Relaxed surfaces of BaTe6La5 (P4/nmm)

Miller indices refer to the conventional cell with roughly a = 4.6 Å, c = 39.3 Å. A slab's termination, or an adsorbate's site, needn't be the most stable one. Unless it was free, the lattice is the bulk crystal's, which may come from another functional.

A (110) slab (8 Ba, 40 La and 48 Te atoms), relaxed in r2SCAN+rVV10:
96
Lattice="6.5433 0 0 0 39.293 0 0 0 25.615" pbc="T T F"
Te 0 1.939 7.543
Te 3.272 37.354 7.543
Ba 3.272 1.736 7.648
Ba 0 37.557 7.648
Te 0 8.42 7.674
Te 3.272 11.629 7.669
Te 0 14.823 7.671
Te 3.272 18.055 7.685
Te 0 21.238 7.685
Te 3.272 24.47 7.671
Te 0 27.664 7.669
Te 3.272 30.873 7.674
Te 3.272 5.198 7.779
Te 0 34.095 7.779
La 0 5.247 8.156
La 3.272 8.428 8.224
La 0 11.619 8.197
La 3.272 14.838 8.203
La 0 18.02 8.198
La 3.272 21.273 8.198
La 0 24.455 8.203
La 3.272 27.674 8.197
La 0 30.865 8.224
La 3.272 34.046 8.156
La 0 8.379 10.986
La 3.272 11.607 10.974
La 0 14.841 10.972
La 3.272 18.013 10.988
La 0 21.28 10.988
La 3.272 24.452 10.972
La 0 27.686 10.974
La 3.272 30.914 10.986
Ba 0 1.701 11.069
Te 3.272 1.841 11.057
La 3.272 5.204 11.087
La 0 34.089 11.087
Te 0 37.452 11.057
Ba 3.272 37.592 11.069
Te 0 5.109 11.274
Te 0 11.612 11.349
Te 0 18.058 11.348
Te 3.272 21.235 11.348
Te 3.272 27.681 11.349
Te 3.272 34.184 11.274
Te 3.272 8.404 11.369
Te 3.272 14.809 11.356
Te 0 24.484 11.356
Te 0 30.889 11.369
Te 0 8.404 14.246
Te 3.272 30.889 14.246
Te 3.272 5.109 14.341
Te 3.272 11.612 14.266
Te 0 14.809 14.259
Te 3.272 18.058 14.267
Te 0 21.235 14.267
Te 3.272 24.484 14.259
Te 0 27.681 14.266
Te 0 34.184 14.341
Ba 3.272 1.701 14.546
La 0 5.204 14.528
La 3.272 34.089 14.528
Ba 0 37.592 14.546
Te 0 1.841 14.558
La 3.272 8.379 14.629
La 0 11.607 14.641
La 3.272 14.841 14.643
La 0 18.013 14.627
La 3.272 21.28 14.627
La 0 24.452 14.643
La 3.272 27.686 14.641
La 0 30.914 14.629
Te 3.272 37.452 14.558
La 0 8.428 17.391
La 3.272 11.619 17.419
La 0 14.838 17.412
La 3.272 18.02 17.417
La 0 21.273 17.417
La 3.272 24.455 17.412
La 0 27.674 17.419
La 3.272 30.865 17.391
La 3.272 5.247 17.459
La 0 34.046 17.459
Te 0 5.198 17.836
Te 3.272 34.095 17.836
Te 3.272 8.42 17.941
Te 0 11.629 17.946
Te 3.272 14.823 17.944
Te 0 18.055 17.93
Te 3.272 21.238 17.93
Te 0 24.47 17.944
Te 3.272 27.664 17.946
Te 0 30.873 17.941
Ba 0 1.736 17.967
Ba 3.272 37.557 17.967
Te 3.272 1.939 18.072
Te 0 37.354 18.072

A (001) slab (2 Ba, 10 La and 12 Te atoms), relaxed in r2SCAN+rVV10:
24
Lattice="4.6268 0 0 0 4.6268 0 0 0 51.7163" pbc="T T F"
Te 1.157 1.157 8.022
Ba 3.47 3.47 7.986
Te 3.47 3.47 11.331
La 1.157 1.157 11.378
Te 1.157 1.157 14.581
La 3.47 3.47 14.571
La 1.157 1.157 17.792
Te 3.47 3.47 17.803
Te 1.157 1.157 21.012
La 3.47 3.47 21.037
La 1.157 1.157 24.228
Te 3.47 3.47 24.261
Te 1.157 1.157 27.456
La 3.47 3.47 27.489
La 1.157 1.157 30.679
Te 3.47 3.47 30.705
Te 1.157 1.157 33.913
La 3.47 3.47 33.924
La 1.157 1.157 37.145
Te 3.47 3.47 37.135
La 3.47 3.47 40.338
Te 1.157 1.157 40.386
Ba 1.157 1.157 43.73
Te 3.47 3.47 43.694

A (111) slab (8 Ba, 40 La and 48 Te atoms), relaxed in r2SCAN+rVV10:
96
Lattice="6.5433 0 0 3.2717 39.4289 0 0 0 28.5614" pbc="T T F"
Te 3.272 2.182 7.369
Ba 6.543 2.027 7.523
Te 6.543 5.292 8
Te 3.272 8.442 8.177
La 3.272 5.255 8.364
Te 6.543 11.615 8.457
La 6.543 8.416 8.73
Te 3.272 14.76 8.747
La 3.272 11.546 8.985
Te 6.543 17.952 9.041
La 6.543 14.726 9.276
Te 3.272 21.104 9.319
La 3.272 17.876 9.553
Te 6.543 24.306 9.592
La 6.543 21.088 9.835
Te 3.272 27.466 9.876
La 3.272 24.242 10.119
Te 6.543 30.654 10.183
La 6.543 27.433 10.405
Te 3.272 33.811 10.595
Te 6.543 37.054 10.596
La 3.272 30.581 10.725
Ba 3.272 1.231 10.776
Te 6.543 1.404 10.88
Ba 3.272 37.206 10.871
La 6.543 33.766 10.956
La 6.543 4.823 11.279
Te 3.272 4.677 11.424
La 3.272 8.008 11.468
La 6.543 11.22 11.746
Te 6.543 7.986 11.839
La 3.272 14.434 12.035
Te 3.272 11.188 12.115
La 6.543 17.597 12.329
Te 6.543 14.373 12.408
La 3.272 20.829 12.614
Te 3.272 17.596 12.689
La 6.543 23.993 12.881
Te 6.543 20.764 12.968
La 3.272 27.206 13.178
Te 3.272 23.985 13.259
Te 6.543 27.163 13.544
La 6.543 30.406 13.49
Te 3.272 30.364 13.858
La 3.272 33.579 13.899
Te 6.543 33.638 14.071
Ba 6.543 37.052 14.167
Te 3.272 1.157 14.292
Te 3.272 36.914 14.269
Ba 6.543 1.02 14.395
Te 6.543 4.433 14.49
La 3.272 4.493 14.662
Te 3.272 7.707 14.703
Te 6.543 10.909 15.017
La 6.543 7.666 15.071
Te 3.272 14.087 15.302
La 3.272 10.866 15.384
Te 6.543 17.307 15.594
La 6.543 14.079 15.68
La 3.272 17.242 15.948
Te 3.272 20.475 15.873
La 6.543 20.474 16.232
Te 6.543 23.699 16.154
Te 3.272 26.883 16.446
La 3.272 23.637 16.527
Te 6.543 30.085 16.723
La 6.543 26.852 16.816
La 3.272 30.064 17.093
Te 3.272 33.395 17.137
La 6.543 33.248 17.282
La 6.543 4.306 17.606
Ba 3.272 0.865 17.69
Te 6.543 36.668 17.681
La 3.272 7.491 17.836
Ba 3.272 36.841 17.785
Te 6.543 1.017 17.965
Te 3.272 4.26 17.966
La 6.543 10.639 18.156
Te 6.543 7.417 18.378
La 3.272 13.83 18.443
Te 3.272 10.606 18.685
La 6.543 16.983 18.726
Te 6.543 13.766 18.97
La 3.272 20.196 19.009
Te 3.272 16.967 19.242
La 6.543 23.346 19.285
Te 6.543 20.12 19.52
La 3.272 26.525 19.576
Te 3.272 23.312 19.814
La 6.543 29.655 19.831
Te 6.543 26.456 20.104
La 3.272 32.816 20.198
Te 3.272 29.629 20.385
Te 6.543 32.779 20.561
Ba 6.543 36.044 21.039
Te 3.272 35.89 21.192

A (112) slab (8 Ba, 40 La and 48 Te atoms), relaxed in r2SCAN+rVV10 with the first 40 atoms held:
96
Lattice="6.5433 0 0 0 39.8341 0 0 0 28.1807" pbc="T T F"
La 0 3.207 11.71
Te 3.272 3.163 11.703
Te 0 22.812 11.658
La 3.272 22.796 11.656
Te 0 6.367 12.237
La 3.272 6.375 12.238
La 0 25.997 12.189
Te 3.272 25.978 12.186
Te 0 29.168 12.717
La 3.272 29.16 12.716
La 0 9.537 12.765
Te 3.272 9.557 12.768
La 0 32.328 13.243
Te 0 12.723 13.295
La 3.272 12.739 13.298
Te 3.272 32.372 13.25
La 0 15.909 13.826
Te 3.272 15.913 13.826
Te 0 35.582 13.785
Ba 3.272 35.75 13.813
Te 0 19.085 14.354
La 3.272 19.088 14.355
Ba 0 39.081 14.368
Te 3.272 39.25 14.396
Te 0 2.625 14.93
La 3.272 2.669 14.938
La 0 22.258 14.883
Te 3.272 22.274 14.886
Te 0 25.441 15.413
La 3.272 25.46 15.416
La 0 5.837 15.465
Te 3.272 5.83 15.464
La 0 28.623 15.943
Te 3.272 28.63 15.944
Te 0 9.019 15.995
La 3.272 9 15.992
La 0 12.202 16.525
Te 3.272 12.186 16.522
Te 0 31.835 16.478
La 3.272 31.79 16.47
Te 3.272 0.899 7.475
Ba 0 0.742 7.634
Te 0 20.187 7.863
La 3.272 20.426 8.245
Te 3.272 23.488 8.341
Te 0 3.929 8.431
La 0 23.335 8.645
La 3.272 3.877 8.702
Te 0 26.562 8.828
Te 3.272 7.05 8.904
La 0 7.017 9.248
La 3.272 26.551 9.173
Te 0 10.201 9.419
Te 3.272 29.741 9.363
La 0 29.647 9.695
La 3.272 10.125 9.756
Te 3.272 13.319 9.945
Te 0 32.856 9.929
La 3.272 32.817 10.215
Te 3.272 36.103 10.229
La 0 13.274 10.28
Te 0 16.46 10.5
Ba 0 36.202 10.47
La 3.272 16.397 10.798
Ba 3.272 39.622 10.861
Te 0 39.74 10.927
La 0 19.634 11.121
Te 3.272 19.586 11.209
Te 0 15.411 16.972
La 3.272 15.363 17.059
Te 3.272 35.091 17.254
Ba 0 35.209 17.32
La 0 18.601 17.382
Te 3.272 18.537 17.681
Ba 3.272 38.63 17.711
La 3.272 21.723 17.9
La 0 2.18 17.966
Te 0 38.729 17.951
Te 0 21.678 18.236
Te 3.272 2.141 18.252
La 0 24.872 18.425
La 3.272 5.35 18.486
Te 0 5.257 18.818
Te 3.272 24.797 18.762
La 3.272 27.981 18.932
La 0 8.446 19.008
Te 0 27.947 19.277
Te 3.272 8.435 19.353
La 3.272 11.662 19.535
La 0 31.12 19.479
Te 3.272 31.068 19.75
Te 0 11.509 19.84
La 0 14.571 19.936
Te 3.272 14.81 20.318
Ba 3.272 34.255 20.546
Te 0 34.098 20.706

A (112) slab (8 Ba, 40 La and 48 Te atoms), relaxed in r2SCAN+rVV10 with the first 56 atoms held:
96
Lattice="6.5433 0 0 0 39.8341 0 0 0 31.3815" pbc="T T F"
Te 0 7.442 12.223
La 3.272 7.449 12.225
La 0 27.072 12.176
Te 3.272 27.053 12.172
Te 0 30.242 12.704
La 3.272 30.235 12.702
La 0 10.612 12.751
Te 3.272 10.632 12.755
La 0 33.403 13.23
Te 3.272 33.447 13.237
Te 0 13.798 13.282
La 3.272 13.814 13.285
La 0 16.984 13.812
Te 3.272 16.987 13.813
Te 0 36.657 13.772
Ba 3.272 36.825 13.8
Te 0 20.16 14.341
La 3.272 20.163 14.342
Ba 0 0.322 14.354
Te 3.272 0.49 14.383
Te 0 3.7 14.917
La 3.272 3.744 14.924
La 0 23.333 14.87
Te 3.272 23.349 14.872
Te 0 26.515 15.4
La 3.272 26.535 15.403
La 0 6.912 15.452
Te 3.272 6.905 15.451
La 0 29.698 15.93
Te 3.272 29.705 15.931
Te 0 10.094 15.982
La 3.272 10.075 15.979
La 0 13.276 16.512
Te 3.272 13.261 16.509
Te 0 32.909 16.464
La 3.272 32.865 16.457
Te 0 16.45 17.04
La 3.272 16.446 17.04
Te 3.272 36.119 16.999
Ba 0 36.288 17.027
La 0 19.626 17.569
Te 3.272 19.622 17.568
Ba 3.272 39.618 17.582
Te 0 39.787 17.61
Te 3.272 3.163 18.144
Te 0 22.812 18.1
La 3.272 22.796 18.097
La 0 3.207 18.152
La 0 25.997 18.63
Te 3.272 25.978 18.627
Te 0 6.367 18.678
La 3.272 6.375 18.679
La 0 9.537 19.206
Te 3.272 9.557 19.209
Te 0 29.168 19.158
La 3.272 29.16 19.157
Te 3.272 1.983 7.498
Ba 0 1.832 7.678
Te 0 5.043 8.416
La 3.272 4.982 8.748
Te 3.272 8.16 8.898
La 0 8.129 9.246
Te 0 11.316 9.416
La 3.272 11.237 9.75
Te 3.272 14.441 9.948
La 0 14.398 10.278
Te 0 17.609 10.477
La 3.272 17.532 10.799
Te 0 1.023 10.935
Ba 3.272 1.07 10.9
Te 3.272 20.743 10.997
La 0 20.718 11.328
Te 0 23.929 11.498
La 0 4.303 11.677
Te 3.272 4.255 11.771
La 3.272 23.845 11.849
La 3.272 12.765 19.533
Te 3.272 32.355 19.61
La 0 32.307 19.704
Te 0 12.681 19.883
La 0 15.892 20.054
Te 3.272 15.867 20.385
Te 0 35.587 20.447
Ba 3.272 35.54 20.481
La 3.272 19.078 20.583
Te 0 19.001 20.904
La 0 22.212 21.104
Te 3.272 22.168 21.433
La 3.272 25.372 21.632
Te 0 25.294 21.965
La 0 28.481 22.135
Te 3.272 28.45 22.483
La 3.272 31.627 22.634
Te 0 31.566 22.966
Ba 0 34.777 23.704
Te 3.272 34.627 23.883

A (211) slab (10 Ba, 50 La and 60 Te atoms), relaxed in r2SCAN+rVV10:
120
Lattice="10.3459 0 0 -4.1384 39.3474 0 0 0 26.9692" pbc="T T F"
Te 4.413 36.996 7.384
Te 4.753 30.968 8.199
La 4.822 34.143 8.415
Te 4.793 24.678 8.542
Ba -2.855 37.587 8.521
La 4.961 27.861 8.837
Te 4.812 18.328 8.887
Te -2.485 34.337 9.025
Te 4.829 11.962 9.235
La 4.982 21.534 9.179
Te -2.368 27.961 9.365
La 4.997 15.173 9.521
Te 4.776 5.625 9.573
La -2.6 31.161 9.56
Te 0.283 37.966 9.611
Ba 4.641 2.212 9.659
Te 7.997 21.577 9.708
La 5.004 8.805 9.874
La -2.571 24.785 9.902
Te 8.014 15.183 10.046
La 7.794 18.398 10.24
Te 0.568 31.34 10.19
La 0.435 34.573 10.274
Te 8.023 8.788 10.407
Te 7.762 2.318 10.537
Te 0.601 24.895 10.545
Ba 3.489 38.066 10.549
La 7.813 12.005 10.583
La 0.511 28.136 10.677
La 7.758 5.619 10.914
Te 0.619 18.465 10.879
La 0.531 21.696 11.031
Te 0.637 12.046 11.216
Te 3.558 34.661 11.214
La 3.614 31.369 11.317
La 0.547 15.274 11.372
Te 0.586 5.613 11.614
Te 3.601 28.148 11.597
La 0.565 8.852 11.72
La 3.655 24.915 11.657
Te -3.711 38.031 11.781
Ba 0.423 2.25 11.94
Te 3.619 21.715 11.948
La 3.667 18.496 11.997
La 6.679 34.651 12.164
La 3.675 12.082 12.346
Te 3.636 15.297 12.294
Te 6.69 31.436 12.401
La 6.698 28.218 12.538
Te 3.658 8.879 12.648
La 3.662 5.673 12.697
Te 6.724 25.012 12.755
Te 3.617 2.352 12.876
La 6.718 21.803 12.876
Ba -0.574 38.202 12.981
Te 6.739 18.59 13.094
La 6.736 15.374 13.214
Te -0.546 34.797 13.163
Te 6.753 12.137 13.443
La -0.552 31.547 13.392
Te -0.545 28.298 13.526
La 6.76 8.888 13.578
Te 6.754 5.639 13.807
La -0.528 25.061 13.755
Te -0.531 21.845 13.875
Ba 6.781 2.233 13.988
La -0.51 18.632 14.093
Te 2.591 38.084 14.094
Te -0.517 15.424 14.214
Te 2.549 31.556 14.321
La 2.546 34.763 14.272
La -0.49 12.218 14.431
Te -0.483 8.999 14.568
La 2.533 28.353 14.623
Te 2.571 25.138 14.676
La -0.472 5.784 14.806
Te 2.589 18.72 15.021
La 2.54 21.94 14.972
Ba 5.784 38.186 15.029
Te 9.919 2.404 15.189
La 5.643 31.584 15.249
La 2.552 15.521 15.312
Te 2.606 12.287 15.372
Te 5.621 34.822 15.355
La 5.661 25.161 15.597
La 2.594 9.067 15.652
Te 2.649 5.775 15.756
Te 5.57 28.389 15.753
La 5.676 18.74 15.938
Te 5.589 21.97 16.09
La -1.551 34.817 16.055
La 5.697 12.3 16.292
Ba 2.718 2.37 16.421
Te 5.606 15.541 16.424
La -1.606 28.431 16.386
Te -1.555 38.117 16.432
Te -1.815 31.647 16.562
La 5.773 5.862 16.695
La -1.586 22.038 16.729
Te 5.639 9.096 16.779
Te -1.807 25.253 16.924
La -1.567 15.65 17.067
La 1.204 31.631 17.095
Te -1.79 18.858 17.261
Ba 1.566 38.224 17.31
Te 5.924 2.469 17.359
La 8.807 9.274 17.409
La 1.21 25.263 17.448
Te 1.432 34.811 17.396
Te 8.576 12.475 17.604
Te 1.379 28.474 17.734
La 1.226 18.901 17.791
Te 8.693 6.099 17.944
La 1.247 12.574 18.132
Te 1.395 22.108 18.083
Ba 9.062 2.849 18.448
Te 1.415 15.758 18.428
La 1.385 6.293 18.555
Te 1.454 9.467 18.77
Te 1.794 3.44 19.585

A (210) slab (10 Ba, 50 La and 60 Te atoms), relaxed in r2SCAN+rVV10:
120
Lattice="10.3459 0 0 0 39.293 0 0 0 25.1113" pbc="T T F"
Te 0.381 2.03 7.522
Ba 0.437 37.572 7.62
Te 0.66 27.659 7.839
Te 0.569 34.069 7.784
Te 0.646 8.383 7.9
Te 0.666 14.799 7.878
Te 0.669 21.228 7.86
La 0.736 5.176 8.286
La 0.833 11.59 8.348
La 0.841 18.012 8.331
La 0.84 24.443 8.315
La 0.812 30.88 8.282
Te 3.552 37.415 8.521
Ba 3.538 1.701 8.667
Te 3.856 24.471 8.838
Te 3.834 30.898 8.808
Te 3.752 5.142 8.915
Te 3.847 11.594 8.889
Te 3.854 18.034 8.868
La 3.55 34.097 9.105
La 3.641 14.82 9.239
La 3.646 21.257 9.214
La 3.641 27.69 9.183
La 3.628 8.373 9.263
Te 6.646 1.846 9.794
Te 6.812 27.691 9.824
Te 6.717 34.169 9.834
Te 6.8 8.349 9.917
Te 6.816 14.792 9.886
Te 6.818 21.241 9.855
Ba 6.559 37.592 9.934
La 6.72 30.927 10.126
La 6.678 5.135 10.207
La 6.732 11.568 10.204
La 6.738 18.016 10.185
La 6.739 24.463 10.161
Te 9.765 37.482 10.803
Ba 9.771 1.705 10.853
La 9.856 27.702 10.945
La 9.795 34.133 10.907
La 9.866 8.336 11.024
La 9.874 14.821 10.993
La 9.869 21.277 10.969
Te 9.816 5.086 11.125
Te 9.826 11.58 11.124
Te 9.827 18.047 11.105
Te 9.825 24.49 11.091
Te 9.814 30.921 11.063
Te 2.597 1.811 11.945
La 2.578 18.004 12.035
La 2.579 24.464 12.004
La 2.578 30.975 11.972
Te 2.559 34.218 11.998
Ba 2.559 37.604 11.967
La 2.592 5.143 12.074
Te 2.597 8.36 12.128
La 2.578 11.576 12.061
Te 2.599 14.79 12.104
Te 2.597 21.235 12.078
Te 2.592 27.717 12.051
Te 5.679 18.058 13.034
Te 5.678 24.503 13.008
La 5.699 27.717 13.05
Te 5.68 30.933 12.983
La 5.685 34.15 13.038
Ba 5.718 1.689 13.144
Te 5.718 5.075 13.113
La 5.699 8.318 13.139
Te 5.685 11.576 13.06
La 5.698 14.829 13.107
La 5.699 21.289 13.077
Te 5.68 37.482 13.166
Te 8.808 8.372 14.049
Te 8.797 14.803 14.021
Te 8.796 21.246 14.006
Te 8.797 27.713 13.987
Te 8.807 34.207 13.986
La 8.753 18.016 14.143
La 8.749 24.472 14.118
La 8.756 30.957 14.087
La 8.828 5.16 14.204
La 8.767 11.591 14.166
Te 8.858 1.811 14.309
Ba 8.852 37.588 14.258
La 1.539 21.277 14.926
La 1.544 27.725 14.907
La 1.599 34.157 14.905
La 1.556 8.366 14.985
La 1.538 14.83 14.95
Ba 1.718 1.701 15.178
Te 1.461 24.501 15.225
Te 1.477 30.944 15.195
Te 1.56 5.124 15.278
Te 1.465 11.602 15.287
Te 1.459 18.052 15.257
Te 1.631 37.447 15.317
La 4.649 30.92 15.848
La 4.636 11.603 15.928
La 4.631 18.036 15.898
La 4.635 24.473 15.872
La 4.727 5.196 16.006
Te 4.422 21.259 16.243
Te 4.429 27.699 16.222
Te 4.525 34.151 16.196
Te 4.442 8.394 16.304
Te 4.421 14.821 16.273
Ba 4.738 37.592 16.444
Te 4.725 1.878 16.591
La 7.465 8.413 16.829
La 7.437 14.85 16.796
La 7.435 21.281 16.781
La 7.444 27.703 16.763
La 7.541 34.117 16.825
Te 7.61 24.494 17.233
Te 7.63 30.91 17.211
Te 7.708 5.224 17.327
Te 7.617 11.634 17.273
Te 7.608 18.065 17.251
Ba 7.839 1.721 17.491
Te 7.895 37.263 17.59
